Relaxed structures from a DFT study of these cases:
- atomic H on the Al/Sc-terminated Al3Sc(111) surface; 1.1 H atoms/nm²
- subsurface interstitial H under the Al/Sc-terminated Al3Sc(111) surface; 1.1 H atoms/nm²
- inward diffusion of H at the Al/Sc-terminated Al3Sc(111) surface; 1.1 H atoms/nm²
- outward diffusion of H at the Al/Sc-terminated Al3Sc(111) surface; 1.1 H atoms/nm²
- the transition state for diffusion of H into the Al/Sc-terminated Al3Sc(111) surface; 1.1 H atoms/nm²

They can include metastable forms, forms that only their symmetry keeps from distorting, and reference structures, such as a clean host or a free molecule. Many lattices were held, and may come from another functional. Learned potentials proposed many of the starting structures, and made any amorphous part.

A slab (54 Al, 1 H and 18 Sc atoms), relaxed in rev-vdW-DF2 with the first 24 atoms held:
73
Lattice="10.0212 0 0 -5.0106 8.6786 0 0 0 25.3" pbc="T T F"
Sc 3.34 0 5.5
Al 8.351 0 5.5
Al 0.835 1.446 5.5
Al 5.846 1.446 5.5
Sc -1.67 2.893 5.5
Al 3.34 2.893 5.5
Al 0.835 4.339 5.5
Al 5.846 4.339 5.5
Al -1.67 5.786 5.5
Sc 3.34 5.786 5.5
Al -4.176 7.232 5.5
Al 0.835 7.232 5.5
Al 1.67 0 7.862
Sc 6.681 0 7.862
Al -0.835 1.446 7.862
Al 4.176 1.446 7.862
Sc 1.67 2.893 7.862
Al 6.681 2.893 7.862
Al -0.835 4.339 7.862
Al 4.175 4.339 7.862
Sc -3.34 5.786 7.862
Al 1.67 5.786 7.862
Al -0.835 7.232 7.862
Al 4.175 7.232 7.862
Sc 0.002 0.002 10.233
Al 5.016 0.002 10.242
Al 7.517 1.448 10.237
Al 2.503 1.453 10.242
Al 0.006 2.894 10.243
Sc 5.012 2.896 10.233
Al -2.507 4.345 10.242
Al 2.506 4.343 10.235
Sc 0.001 5.787 10.237
Al 5.018 5.787 10.243
Al -2.503 7.235 10.235
Al 2.505 7.238 10.242
Al 8.35 0 12.596
Al 0.831 1.436 12.613
Al 5.847 1.446 12.596
Sc -1.668 2.897 12.628
Al 3.339 2.894 12.601
Al 0.838 4.335 12.606
Al 5.839 4.33 12.613
Al -1.675 5.786 12.606
Sc 3.338 5.788 12.624
Al -4.174 7.231 12.601
Al 0.829 7.22 12.619
Sc -1.667 8.678 12.624
Sc 6.684 0.006 14.931
Sc 1.669 2.89 14.94
Sc 6.679 5.783 14.94
Al 4.164 1.448 14.986
Al -0.85 1.474 15.017
Al 6.712 2.894 15.017
Al -0.838 4.335 15.037
Al 4.158 4.366 15.02
Al 1.7 5.787 15.039
Al 4.183 7.224 14.986
Al -0.85 7.258 15.039
Al -3.309 8.677 15.02
Sc 5.008 2.881 17.283
Sc 0.014 5.81 17.34
Sc 5.001 8.671 17.283
Al 4.935 0.041 17.441
Al 2.579 7.187 17.441
Al 2.489 1.433 17.509
Al 7.513 1.442 17.498
Al -0.024 2.884 17.505
Al 2.522 4.329 17.54
Al 7.52 4.314 17.505
Al 5.006 5.765 17.509
Al -2.523 7.241 17.539
H 0.908 7.36 18.302

A slab (54 Al, 1 H and 18 Sc atoms), relaxed in rev-vdW-DF2 with the first 24 atoms held:
73
Lattice="10.0212 0 0 -5.0106 8.6786 0 0 0 25.3" pbc="T T F"
Sc 3.34 0 5.5
Al 8.351 0 5.5
Al 0.835 1.446 5.5
Al 5.846 1.446 5.5
Sc -1.67 2.893 5.5
Al 3.34 2.893 5.5
Al 0.835 4.339 5.5
Al 5.846 4.339 5.5
Al -1.67 5.786 5.5
Sc 3.34 5.786 5.5
Al -4.176 7.232 5.5
Al 0.835 7.232 5.5
Al 1.67 0 7.862
Sc 6.681 0 7.862
Al -0.835 1.446 7.862
Al 4.176 1.446 7.862
Sc 1.67 2.893 7.862
Al 6.681 2.893 7.862
Al -0.835 4.339 7.862
Al 4.175 4.339 7.862
Sc -3.34 5.786 7.862
Al 1.67 5.786 7.862
Al -0.835 7.232 7.862
Al 4.175 7.232 7.862
Sc 0.001 0.002 10.239
Al 5.018 0.001 10.243
Al 7.516 1.447 10.239
Al 2.503 1.452 10.241
Al 0.006 2.894 10.241
Sc 5.011 2.894 10.235
Al -2.508 4.346 10.243
Al 2.505 4.34 10.241
Sc 0 5.787 10.234
Al 5.018 5.787 10.243
Al -2.505 7.233 10.239
Al 2.502 7.239 10.242
Sc 3.343 0.001 12.614
Al 8.349 0.005 12.611
Al 0.834 1.447 12.62
Al 5.844 1.447 12.609
Sc -1.672 2.896 12.614
Al 3.343 2.893 12.611
Al 0.832 4.342 12.61
Al 5.843 4.336 12.612
Al -1.671 5.786 12.609
Sc 3.344 5.793 12.619
Al -4.171 7.234 12.611
Al 0.832 7.229 12.612
Al 1.698 0.003 15.012
Sc 6.689 0.004 14.962
Al 4.163 1.422 15.017
Al -0.848 1.473 15.012
Sc 1.674 2.9 14.963
Al 6.706 2.9 15.013
Al -0.852 4.317 15.016
Al 4.162 4.352 14.993
Sc -3.342 5.797 14.962
Al 1.686 5.781 14.992
Al 4.159 7.205 15.01
Al -0.842 7.259 15.013
Sc 5.005 2.896 17.284
Sc 0.005 5.783 17.283
Sc 4.99 8.644 17.297
Al 4.974 0.015 17.513
Al 2.506 1.43 17.499
Al 7.523 1.483 17.523
Al -0.016 2.886 17.498
Al -2.475 4.315 17.513
Al 2.521 4.368 17.514
Al 5.073 5.719 17.486
Al -2.477 7.258 17.523
Al 2.415 7.253 17.486
H 4.099 7.1 18.28

A slab (54 Al, 1 H and 18 Sc atoms), relaxed in rev-vdW-DF2 with the first 24 atoms held:
73
Lattice="10.0212 0 0 -5.0106 8.6786 0 0 0 25.3" pbc="T T F"
Sc 3.34 0 5.5
Al 8.351 0 5.5
Al 0.835 1.446 5.5
Al 5.846 1.446 5.5
Sc -1.67 2.893 5.5
Al 3.34 2.893 5.5
Al 0.835 4.339 5.5
Al 5.846 4.339 5.5
Al -1.67 5.786 5.5
Sc 3.34 5.786 5.5
Al -4.176 7.232 5.5
Al 0.835 7.232 5.5
Al 1.67 0 7.862
Sc 6.681 0 7.862
Al -0.835 1.446 7.862
Al 4.176 1.446 7.862
Sc 1.67 2.893 7.862
Al 6.681 2.893 7.862
Al -0.835 4.339 7.862
Al 4.175 4.339 7.862
Sc -3.34 5.786 7.862
Al 1.67 5.786 7.862
Al -0.835 7.232 7.862
Al 4.175 7.232 7.862
Sc 0.002 0 10.234
Al 5.019 0 10.242
Al 7.517 1.446 10.239
Al 2.504 1.45 10.243
Al 0.007 2.892 10.243
Sc 5.012 2.894 10.233
Al -2.507 4.344 10.244
Al 2.506 4.34 10.237
Sc 0.001 5.785 10.235
Al 5.019 5.785 10.241
Al -2.503 7.232 10.238
Al 2.502 7.239 10.246
Al 0.834 1.432 12.617
Al 5.845 1.447 12.593
Sc -1.663 2.887 12.628
Al 3.346 2.895 12.602
Al 0.843 4.337 12.607
Al 5.837 4.33 12.608
Al -1.669 5.783 12.607
Sc 3.342 5.786 12.62
Al 0.832 7.219 12.621
Al 5.845 7.225 12.604
Sc -1.665 8.672 12.627
Al 3.343 8.675 12.613
Sc 1.675 2.889 14.948
Sc 6.667 0.028 14.963
Al 4.053 1.386 14.988
Al -0.838 1.465 15.042
Al 6.801 2.968 14.986
Al -0.81 4.334 15.024
Al 4.162 4.36 15.005
Al 1.706 5.792 15.029
Sc 6.681 5.78 14.953
Al -0.845 7.243 15.044
Al 4.151 7.209 15.037
Al -3.345 8.657 15.015
H 5.73 1.639 15.792
Sc 5.044 2.843 17.235
Sc 0.022 5.76 17.316
Sc -4.99 8.655 17.314
Al 2.539 1.404 17.496
Al 0.02 2.867 17.513
Al -2.475 4.292 17.49
Al 2.539 4.331 17.53
Al 5.002 5.762 17.493
Al -2.483 7.21 17.543
Al 2.525 7.205 17.533
Al -0.012 8.609 17.623
Al 7.59 1.429 17.659

A slab (54 Al, 1 H and 18 Sc atoms), relaxed in rev-vdW-DF2 with the first 24 atoms held:
73
Lattice="10.0212 0 0 -5.0106 8.6786 0 0 0 25.3" pbc="T T F"
Sc 3.34 0 5.5
Al 8.351 0 5.5
Al 0.835 1.446 5.5
Al 5.846 1.446 5.5
Sc -1.67 2.893 5.5
Al 3.34 2.893 5.5
Al 0.835 4.339 5.5
Al 5.846 4.339 5.5
Al -1.67 5.786 5.5
Sc 3.34 5.786 5.5
Al -4.176 7.232 5.5
Al 0.835 7.232 5.5
Al 1.67 0 7.862
Sc 6.681 0 7.862
Al -0.835 1.446 7.862
Al 4.176 1.446 7.862
Sc 1.67 2.893 7.862
Al 6.681 2.893 7.862
Al -0.835 4.339 7.862
Al 4.175 4.339 7.862
Sc -3.34 5.786 7.862
Al 1.67 5.786 7.862
Al -0.835 7.232 7.862
Al 4.175 7.232 7.862
Sc 0.002 0 10.236
Al 2.506 1.45 10.239
Al 7.516 1.447 10.233
Al 0.008 2.893 10.238
Sc 5.01 2.894 10.236
Al -2.509 4.346 10.238
Al 2.505 4.339 10.24
Sc 0 5.785 10.242
Al 5.014 5.788 10.24
Al -2.505 7.231 10.24
Al 2.501 7.238 10.241
Al 0.008 8.678 10.241
Al 8.348 0.001 12.603
Al 0.848 1.443 12.598
Al 5.849 1.444 12.603
Sc -1.668 2.896 12.605
Al 3.346 2.892 12.615
Al 0.832 4.339 12.618
Al 5.836 4.349 12.598
Al -1.67 5.783 12.618
Sc 3.335 5.79 12.621
Al 0.837 7.234 12.613
Al 5.842 7.236 12.615
Sc -1.664 8.675 12.621
Al -0.781 1.434 14.948
Al 6.644 2.933 14.947
Sc 6.693 0.019 14.965
Al 4.165 1.421 15.036
Sc 1.67 2.883 14.954
Al -0.863 4.29 15.036
Al 4.143 4.367 15.029
Al 1.694 5.78 15.03
Sc 6.673 5.78 14.954
Al -0.851 7.249 15.03
Al 4.159 7.21 15.037
Al -3.299 8.664 15.029
H 7.568 1.537 15.865
Sc 5.001 2.893 17.31
Sc 0 5.784 17.309
Sc -5.003 8.669 17.31
Al 2.513 1.425 17.497
Al -0.029 2.886 17.491
Al 7.527 4.31 17.491
Al 2.51 4.358 17.539
Al 4.991 5.78 17.497
Al -2.49 7.244 17.539
Al 2.514 7.212 17.52
Al -0.019 8.675 17.519
Al 7.504 1.423 17.791

A slab (54 Al, 1 H and 18 Sc atoms), relaxed in rev-vdW-DF2 with the first 24 atoms held:
73
Lattice="10.0212 0 0 -5.0106 8.6786 0 0 0 25.3" pbc="T T F"
Sc 3.34 0 5.5
Al 8.351 0 5.5
Al 0.835 1.446 5.5
Al 5.846 1.446 5.5
Sc -1.67 2.893 5.5
Al 3.34 2.893 5.5
Al 0.835 4.339 5.5
Al 5.846 4.339 5.5
Al -1.67 5.786 5.5
Sc 3.34 5.786 5.5
Al -4.176 7.232 5.5
Al 0.835 7.232 5.5
Al 1.67 0 7.862
Sc 6.681 0 7.862
Al -0.835 1.446 7.862
Al 4.176 1.446 7.862
Sc 1.67 2.893 7.862
Al 6.681 2.893 7.862
Al -0.835 4.339 7.862
Al 4.175 4.339 7.862
Sc -3.34 5.786 7.862
Al 1.67 5.786 7.862
Al -0.835 7.232 7.862
Al 4.175 7.232 7.862
Al 5.017 0.001 10.243
Al 7.518 1.447 10.238
Al 2.502 1.454 10.239
Al 0.008 2.894 10.239
Sc 5.015 2.895 10.236
Al -2.508 4.346 10.243
Al 2.506 4.34 10.235
Sc -0.001 5.79 10.236
Al 5.015 5.787 10.242
Al -2.507 7.234 10.239
Al 2.503 7.236 10.241
Sc 5.01 8.677 10.237
Sc 3.337 0.006 12.621
Al 8.351 0.002 12.612
Al 0.826 1.432 12.602
Al 5.844 1.447 12.614
Sc -1.663 2.893 12.62
Al 3.348 2.894 12.59
Al 0.832 4.347 12.589
Al 5.844 4.332 12.62
Al -1.669 5.785 12.615
Sc 3.34 5.786 12.616
Al -4.175 7.233 12.615
Al 0.829 7.227 12.619
Sc 1.67 2.894 14.904
Al 1.691 0.002 15.031
Sc 6.68 0 14.95
Al 4.162 1.429 15.034
Al -0.843 1.466 15.031
Al 6.714 2.89 15.023
Al -0.843 4.318 15.033
Al 4.161 4.357 15.025
Sc -3.339 5.784 14.952
Al 1.694 5.783 15.026
Al 4.159 7.203 15.032
Al -0.854 7.26 15.023
H 1.694 2.942 16.806
Sc 5.026 2.89 17.321
Sc -0.009 5.797 17.318
Sc 4.998 8.656 17.329
Al 7.513 1.445 17.534
Al 7.52 4.326 17.481
Al 5.006 5.784 17.485
Al -2.504 7.228 17.536
Al 2.504 7.23 17.488
Al -0.012 8.675 17.482
Al 2.515 1.418 17.601
Al -0.029 2.885 17.604
Al 2.529 4.381 17.684

A slab (54 Al, 1 H and 18 Sc atoms), relaxed in rev-vdW-DF2 with the first 24 atoms held:
73
Lattice="10.0212 0 0 -5.0106 8.6786 0 0 0 25.3" pbc="T T F"
Sc 3.34 0 5.5
Al 8.351 0 5.5
Al 0.835 1.446 5.5
Al 5.846 1.446 5.5
Sc -1.67 2.893 5.5
Al 3.34 2.893 5.5
Al 0.835 4.339 5.5
Al 5.846 4.339 5.5
Al -1.67 5.786 5.5
Sc 3.34 5.786 5.5
Al -4.176 7.232 5.5
Al 0.835 7.232 5.5
Al 1.67 0 7.862
Sc 6.681 0 7.862
Al -0.835 1.446 7.862
Al 4.176 1.446 7.862
Sc 1.67 2.893 7.862
Al 6.681 2.893 7.862
Al -0.835 4.339 7.862
Al 4.175 4.339 7.862
Sc -3.34 5.786 7.862
Al 1.67 5.786 7.862
Al -0.835 7.232 7.862
Al 4.175 7.232 7.862
Al 2.5 1.448 10.242
Al 7.521 1.447 10.239
Al 0.007 2.891 10.244
Sc 5.019 2.89 10.234
Al -2.504 4.349 10.247
Al 2.505 4.366 10.203
Sc 0.002 5.786 10.238
Al 5.028 5.783 10.25
Al 2.501 7.241 10.246
Al 0.008 8.677 10.249
Sc 5.011 8.67 10.232
Al -2.495 7.242 10.25
Al 3.329 2.98 12.474
Al 0.779 1.412 12.595
Al 5.879 1.439 12.609
Sc -1.667 2.894 12.632
Al 0.837 4.329 12.604
Al 5.85 4.316 12.633
Al -1.663 5.793 12.614
Sc 3.346 5.784 12.631
Al -4.161 7.221 12.617
Al 0.83 7.216 12.621
Al 3.346 8.67 12.611
Sc 3.347 0.051 12.673
H 3.124 1.778 13.826
Sc 1.732 2.835 14.896
Sc 1.686 8.654 14.943
Al -0.834 1.456 15.035
Al 6.713 2.873 15.031
Al -0.813 4.289 15.038
Sc -3.322 5.757 14.957
Al 1.703 5.756 15.03
Al -0.833 7.222 15.04
Al 4.177 7.194 15.044
Al 4.188 4.368 15.052
Al -3.341 8.616 15.06
Al 4.236 1.317 15.213
Sc 5.032 2.886 17.337
Sc 0.023 5.765 17.317
Sc -5 8.663 17.33
Al 2.529 1.414 17.537
Al 7.542 1.449 17.548
Al 0.022 2.873 17.504
Al -2.467 4.308 17.506
Al 5.009 5.771 17.52
Al 2.527 7.198 17.503
Al 2.527 4.327 17.552
Al -2.472 7.225 17.55
Al 0.029 8.641 17.596

A slab (54 Al, 1 H and 18 Sc atoms), relaxed in rev-vdW-DF2 with the first 24 atoms held:
73
Lattice="10.0212 0 0 -5.0106 8.6786 0 0 0 25.3" pbc="T T F"
Sc 3.34 0 5.5
Al 8.351 0 5.5
Al 0.835 1.446 5.5
Al 5.846 1.446 5.5
Sc -1.67 2.893 5.5
Al 3.34 2.893 5.5
Al 0.835 4.339 5.5
Al 5.846 4.339 5.5
Al -1.67 5.786 5.5
Sc 3.34 5.786 5.5
Al -4.176 7.232 5.5
Al 0.835 7.232 5.5
Al 1.67 0 7.862
Sc 6.681 0 7.862
Al -0.835 1.446 7.862
Al 4.176 1.446 7.862
Sc 1.67 2.893 7.862
Al 6.681 2.893 7.862
Al -0.835 4.339 7.862
Al 4.175 4.339 7.862
Sc -3.34 5.786 7.862
Al 1.67 5.786 7.862
Al -0.835 7.232 7.862
Al 4.175 7.232 7.862
Al 7.52 1.446 10.241
Al 2.5 1.456 10.231
Al 0.011 2.898 10.239
Sc 5.018 2.888 10.238
Al -2.505 4.348 10.245
Al 2.502 4.344 10.232
Sc 0.001 5.788 10.236
Al 5.021 5.782 10.247
Al -2.499 7.233 10.243
Al 2.501 7.236 10.243
Sc -5.007 8.671 10.239
Al 0.008 8.677 10.25
Sc 3.325 0.032 12.646
Al 0.715 1.399 12.579
Al 5.852 1.439 12.623
Sc -1.668 2.893 12.636
Al 3.43 2.973 12.567
Al 0.834 4.344 12.596
Al 5.868 4.343 12.619
Al -1.662 5.792 12.615
Sc 3.342 5.786 12.635
Al 0.823 7.221 12.624
Al 5.85 7.221 12.624
Al 3.313 8.662 12.612
H 2.37 1.684 13.378
Sc 1.695 2.848 14.896
Al -0.838 1.455 15.038
Al 6.721 2.879 15.04
Al -0.829 4.304 15.043
Al 4.173 4.344 15.037
Al 1.704 5.764 15.035
Sc 6.691 5.764 14.961
Al -0.833 7.233 15.031
Al 4.173 7.197 15.043
Sc 1.687 8.663 14.959
Al 4.208 1.384 15.109
Al -3.293 8.622 15.105
Sc 5.031 2.89 17.331
Sc 0.016 5.776 17.319
Sc -5.005 8.669 17.333
Al 2.525 1.43 17.536
Al 0.013 2.882 17.509
Al -2.477 4.32 17.505
Al 2.523 4.329 17.543
Al 4.999 5.777 17.52
Al 2.522 7.208 17.506
Al 0.003 8.669 17.524
Al 7.542 1.458 17.558
Al -2.483 7.236 17.563

A slab (54 Al, 1 H and 18 Sc atoms), relaxed in rev-vdW-DF2 with the first 24 atoms held:
73
Lattice="10.0212 0 0 -5.0106 8.6786 0 0 0 25.3" pbc="T T F"
Sc 3.34 0 5.5
Al 8.351 0 5.5
Al 0.835 1.446 5.5
Al 5.846 1.446 5.5
Sc -1.67 2.893 5.5
Al 3.34 2.893 5.5
Al 0.835 4.339 5.5
Al 5.846 4.339 5.5
Al -1.67 5.786 5.5
Sc 3.34 5.786 5.5
Al -4.176 7.232 5.5
Al 0.835 7.232 5.5
Al 1.67 0 7.862
Sc 6.681 0 7.862
Al -0.835 1.446 7.862
Al 4.176 1.446 7.862
Sc 1.67 2.893 7.862
Al 6.681 2.893 7.862
Al -0.835 4.339 7.862
Al 4.175 4.339 7.862
Sc -3.34 5.786 7.862
Al 1.67 5.786 7.862
Al -0.835 7.232 7.862
Al 4.175 7.232 7.862
Sc 0.007 0 10.23
Al 5.017 0.001 10.24
Al 2.501 1.455 10.243
Al 7.52 1.454 10.237
Sc 5.008 2.899 10.23
Al 2.505 4.344 10.241
Sc 0.003 5.79 10.235
Al 5.02 5.787 10.243
Al -2.501 7.234 10.24
Al 2.502 7.238 10.239
Al 0.003 2.896 10.252
Al -2.504 4.344 10.253
Sc 3.337 0.006 12.626
Al 0.832 1.44 12.62
Al 5.811 1.439 12.561
Al 3.34 2.901 12.606
Al 0.834 4.346 12.606
Al 5.842 4.333 12.621
Al -1.663 5.788 12.607
Sc 3.348 5.786 12.626
Al -4.168 7.236 12.606
Al 0.833 7.229 12.62
Al 3.351 8.645 12.561
Sc 8.341 2.876 12.672
H 7.695 1.757 14.287
Sc 6.719 0.065 14.922
Sc 1.684 2.915 14.94
Sc -3.327 5.809 14.94
Al 1.733 0.003 15.043
Al 4.178 1.45 15.031
Al 4.148 4.395 15.043
Al 1.708 5.816 15.035
Al 4.178 7.236 15.031
Al -0.827 7.279 15.035
Al -0.706 1.457 15.087
Al 6.626 3.01 15.088
Al -0.827 4.352 15.053
Sc 0.013 0.007 17.324
Sc 5.011 2.907 17.325
Sc 0.016 5.812 17.327
Al 5.018 0.018 17.513
Al 2.52 1.448 17.508
Al 0.001 2.912 17.523
Al -2.487 4.348 17.524
Al 2.522 4.374 17.548
Al 5.005 5.799 17.508
Al 2.52 7.245 17.513
Al -2.483 7.264 17.548
Al 7.537 1.482 17.579

A slab (54 Al, 1 H and 18 Sc atoms), relaxed in rev-vdW-DF2 with the first 24 atoms held:
73
Lattice="10.0212 0 0 -5.0106 8.6786 0 0 0 25.3" pbc="T T F"
Sc 3.34 0 5.5
Al 8.351 0 5.5
Al 0.835 1.446 5.5
Al 5.846 1.446 5.5
Sc -1.67 2.893 5.5
Al 3.34 2.893 5.5
Al 0.835 4.339 5.5
Al 5.846 4.339 5.5
Al -1.67 5.786 5.5
Sc 3.34 5.786 5.5
Al -4.176 7.232 5.5
Al 0.835 7.232 5.5
Al 1.67 0 7.862
Sc 6.681 0 7.862
Al -0.835 1.446 7.862
Al 4.176 1.446 7.862
Sc 1.67 2.893 7.862
Al 6.681 2.893 7.862
Al -0.835 4.339 7.862
Al 4.175 4.339 7.862
Sc -3.34 5.786 7.862
Al 1.67 5.786 7.862
Al -0.835 7.232 7.862
Al 4.175 7.232 7.862
Sc 0.002 0 10.24
Al 2.502 1.45 10.24
Al 7.517 1.447 10.236
Al 0.007 2.893 10.242
Sc 5.009 2.895 10.233
Al -2.507 4.347 10.242
Al 2.506 4.341 10.237
Sc 0.001 5.788 10.235
Al 5.018 5.788 10.24
Al -2.505 7.231 10.24
Al 2.501 7.239 10.241
Al 0.003 8.677 10.236
Al 8.355 0 12.613
Al 0.832 1.436 12.617
Al 5.846 1.424 12.577
Sc -1.665 2.9 12.62
Al 3.338 2.894 12.602
Al 0.834 4.342 12.609
Al 5.839 4.335 12.611
Al -1.673 5.786 12.609
Sc 3.34 5.795 12.612
Al 0.83 7.223 12.616
Al 5.851 7.22 12.618
Sc -1.672 8.678 12.617
Al 6.696 2.817 14.895
Sc 1.676 2.885 14.944
Al 4.166 1.43 15.015
Al -0.843 1.473 15.028
Al -0.808 4.32 15.021
Al 4.113 4.377 14.981
Sc 6.681 5.737 14.986
Al 1.697 5.79 15.012
Al 4.173 7.211 15.041
Al -0.858 7.257 15.025
Al -3.309 8.663 15.019
Sc 1.671 8.677 14.954
H 6.491 4.084 16.258
Sc 5.079 2.953 17.227
Sc 0.024 0.018 17.306
Sc 0.012 5.796 17.292
Al 5.002 0.014 17.492
Al 2.547 1.456 17.487
Al 0.01 2.909 17.501
Al 2.537 4.365 17.533
Al 2.527 7.247 17.515
Al 7.557 1.462 17.566
Al 4.973 5.843 17.596
Al -2.478 7.264 17.556
Al -2.444 4.371 17.782

A slab (54 Al, 1 H and 18 Sc atoms), relaxed in rev-vdW-DF2 with the first 24 atoms held:
73
Lattice="10.0212 0 0 -5.0106 8.6786 0 0 0 25.3" pbc="T T F"
Sc 3.34 0 5.5
Al 8.351 0 5.5
Al 0.835 1.446 5.5
Al 5.846 1.446 5.5
Sc -1.67 2.893 5.5
Al 3.34 2.893 5.5
Al 0.835 4.339 5.5
Al 5.846 4.339 5.5
Al -1.67 5.786 5.5
Sc 3.34 5.786 5.5
Al -4.176 7.232 5.5
Al 0.835 7.232 5.5
Al 1.67 0 7.862
Sc 6.681 0 7.862
Al -0.835 1.446 7.862
Al 4.176 1.446 7.862
Sc 1.67 2.893 7.862
Al 6.681 2.893 7.862
Al -0.835 4.339 7.862
Al 4.175 4.339 7.862
Sc -3.34 5.786 7.862
Al 1.67 5.786 7.862
Al -0.835 7.232 7.862
Al 4.175 7.232 7.862
Sc 0.002 0 10.236
Al 5.013 0 10.238
Al 2.503 1.449 10.238
Al 7.517 1.447 10.237
Al 0.006 2.893 10.241
Sc 5.011 2.894 10.233
Al -2.508 4.347 10.242
Al 2.505 4.34 10.237
Sc -0.001 5.788 10.237
Al 5.018 5.787 10.242
Al -2.507 7.229 10.243
Al 2.502 7.238 10.241
Sc 3.341 0.001 12.615
Al 0.833 1.438 12.611
Al 5.846 1.447 12.598
Sc -1.663 2.895 12.614
Al 3.34 2.894 12.598
Al 0.831 4.343 12.606
Al 5.846 4.341 12.611
Al -1.679 5.785 12.622
Sc 3.338 5.793 12.614
Al 0.828 7.226 12.611
Al 5.849 7.224 12.622
Al 3.345 8.677 12.606
Sc 6.677 0.002 14.936
Sc 1.672 2.891 14.935
Al 4.166 1.432 15.018
Al -0.843 1.469 15.009
Al 6.715 2.861 14.961
Al -0.843 4.312 15.04
Al 4.13 4.354 14.961
Al 1.692 5.791 15.009
Sc 6.664 5.758 15.014
Al 4.155 7.212 15.04
Al -0.86 7.257 15.02
Al -3.307 8.67 15.021
H 6.062 4.713 16.842
Sc 0.014 0.024 17.295
Sc 5.063 2.984 17.251
Sc 0.013 5.81 17.295
Al 5 0.038 17.501
Al 2.541 1.458 17.502
Al 7.544 1.502 17.532
Al 0.07 2.893 17.506
Al 2.539 4.392 17.531
Al 2.469 7.294 17.507
Al -2.334 4.288 17.647
Al 4.88 5.908 17.642
Al -2.483 7.273 17.578

A slab (54 Al, 1 H and 18 Sc atoms), relaxed in rev-vdW-DF2 with the first 24 atoms held:
73
Lattice="10.0212 0 0 -5.0106 8.6786 0 0 0 25.3" pbc="T T F"
Sc 3.34 0 5.5
Al 8.351 0 5.5
Al 0.835 1.446 5.5
Al 5.846 1.446 5.5
Sc -1.67 2.893 5.5
Al 3.34 2.893 5.5
Al 0.835 4.339 5.5
Al 5.846 4.339 5.5
Al -1.67 5.786 5.5
Sc 3.34 5.786 5.5
Al -4.176 7.232 5.5
Al 0.835 7.232 5.5
Al 1.67 0 7.862
Sc 6.681 0 7.862
Al -0.835 1.446 7.862
Al 4.176 1.446 7.862
Sc 1.67 2.893 7.862
Al 6.681 2.893 7.862
Al -0.835 4.339 7.862
Al 4.175 4.339 7.862
Sc -3.34 5.786 7.862
Al 1.67 5.786 7.862
Al -0.835 7.232 7.862
Al 4.175 7.232 7.862
Sc 0.003 0.002 10.242
Al 5.027 0.002 10.248
Al 2.505 1.449 10.246
Al 7.516 1.467 10.214
Al 0.013 2.896 10.245
Sc 5.011 2.896 10.24
Al 2.508 4.339 10.24
Al -2.507 4.35 10.243
Sc 0.002 5.788 10.241
Al 5.024 5.787 10.246
Al -2.503 7.237 10.241
Al 2.503 7.223 10.22
Al 8.297 0.004 12.49
Sc 3.344 0.001 12.63
Al 0.824 1.43 12.636
Al 5.852 1.453 12.613
Sc -1.662 2.913 12.624
Al 3.34 2.888 12.61
Al 0.845 4.338 12.612
Al 5.847 4.335 12.619
Al -1.668 5.794 12.614
Sc 3.349 5.772 12.623
Al 0.84 7.221 12.619
Al 5.838 7.241 12.628
H 3.564 8.663 14.326
Sc 6.736 0.001 14.933
Al 1.69 0 15.034
Al 4.183 1.42 15.039
Sc 1.682 2.888 14.954
Al 6.726 2.896 15.027
Al 4.184 4.321 15.022
Al -0.825 4.36 15.033
Sc -3.333 5.788 14.954
Al 1.712 5.78 15.03
Al -0.831 7.262 15.034
Al -0.831 1.581 15.132
Al 4.182 7.095 15.151
Sc 5.043 2.891 17.316
Sc 0.032 5.799 17.32
Sc 0.043 0.003 17.36
Al 5.035 0.006 17.504
Al 2.549 1.434 17.512
Al -2.458 4.324 17.503
Al 2.55 4.362 17.546
Al 2.542 7.233 17.532
Al 7.557 1.462 17.564
Al 0.027 2.918 17.565
Al 5.042 5.769 17.566
Al -2.462 7.249 17.554

A slab (54 Al, 1 H and 18 Sc atoms), relaxed in rev-vdW-DF2 with the first 24 atoms held:
73
Lattice="10.0212 0 0 -5.0106 8.6786 0 0 0 25.3" pbc="T T F"
Sc 3.34 0 5.5
Al 8.351 0 5.5
Al 0.835 1.446 5.5
Al 5.846 1.446 5.5
Sc -1.67 2.893 5.5
Al 3.34 2.893 5.5
Al 0.835 4.339 5.5
Al 5.846 4.339 5.5
Al -1.67 5.786 5.5
Sc 3.34 5.786 5.5
Al -4.176 7.232 5.5
Al 0.835 7.232 5.5
Al 1.67 0 7.862
Sc 6.681 0 7.862
Al -0.835 1.446 7.862
Al 4.176 1.446 7.862
Sc 1.67 2.893 7.862
Al 6.681 2.893 7.862
Al -0.835 4.339 7.862
Al 4.175 4.339 7.862
Sc -3.34 5.786 7.862
Al 1.67 5.786 7.862
Al -0.835 7.232 7.862
Al 4.175 7.232 7.862
Sc 0.001 0.001 10.233
Al 5.018 0 10.244
Al 7.515 1.448 10.238
Al 2.502 1.452 10.24
Al 0.005 2.893 10.243
Sc 5.01 2.895 10.235
Al -2.51 4.346 10.242
Al 2.504 4.34 10.238
Sc -0.001 5.786 10.236
Al 5.016 5.787 10.243
Al -2.504 7.234 10.236
Al 2.501 7.24 10.242
Sc 3.34 0 12.618
Al 0.832 1.435 12.606
Al 5.841 1.445 12.61
Al 3.335 2.888 12.605
Sc 8.342 2.895 12.625
Al 0.831 4.337 12.609
Al 5.835 4.332 12.617
Al -1.675 5.789 12.608
Sc 3.331 5.786 12.623
Al -4.175 7.234 12.599
Al 0.826 7.224 12.619
Al 3.34 8.677 12.59
Sc 6.676 5.789 14.949
Sc 6.712 0 14.957
Al 4.169 1.413 15.035
Al -0.833 1.591 14.985
Sc 1.666 2.887 14.953
Al 6.698 2.898 15.037
Al 4.158 4.321 15.013
Al -0.852 4.357 15.023
Al 1.685 5.78 15.04
Al 4.184 7.089 14.984
Al -0.845 7.265 15.027
Al -3.309 8.675 15.004
H 3.567 8.666 15.781
Sc 9.968 0.002 17.228
Sc 4.986 2.897 17.311
Sc -0.026 5.79 17.314
Al 4.977 0.002 17.528
Al 2.495 1.428 17.489
Al -0.052 2.893 17.49
Al 2.483 4.346 17.542
Al 7.493 4.339 17.508
Al 4.961 5.792 17.493
Al -2.523 7.252 17.528
Al 2.458 7.193 17.618
Al 7.468 1.488 17.655
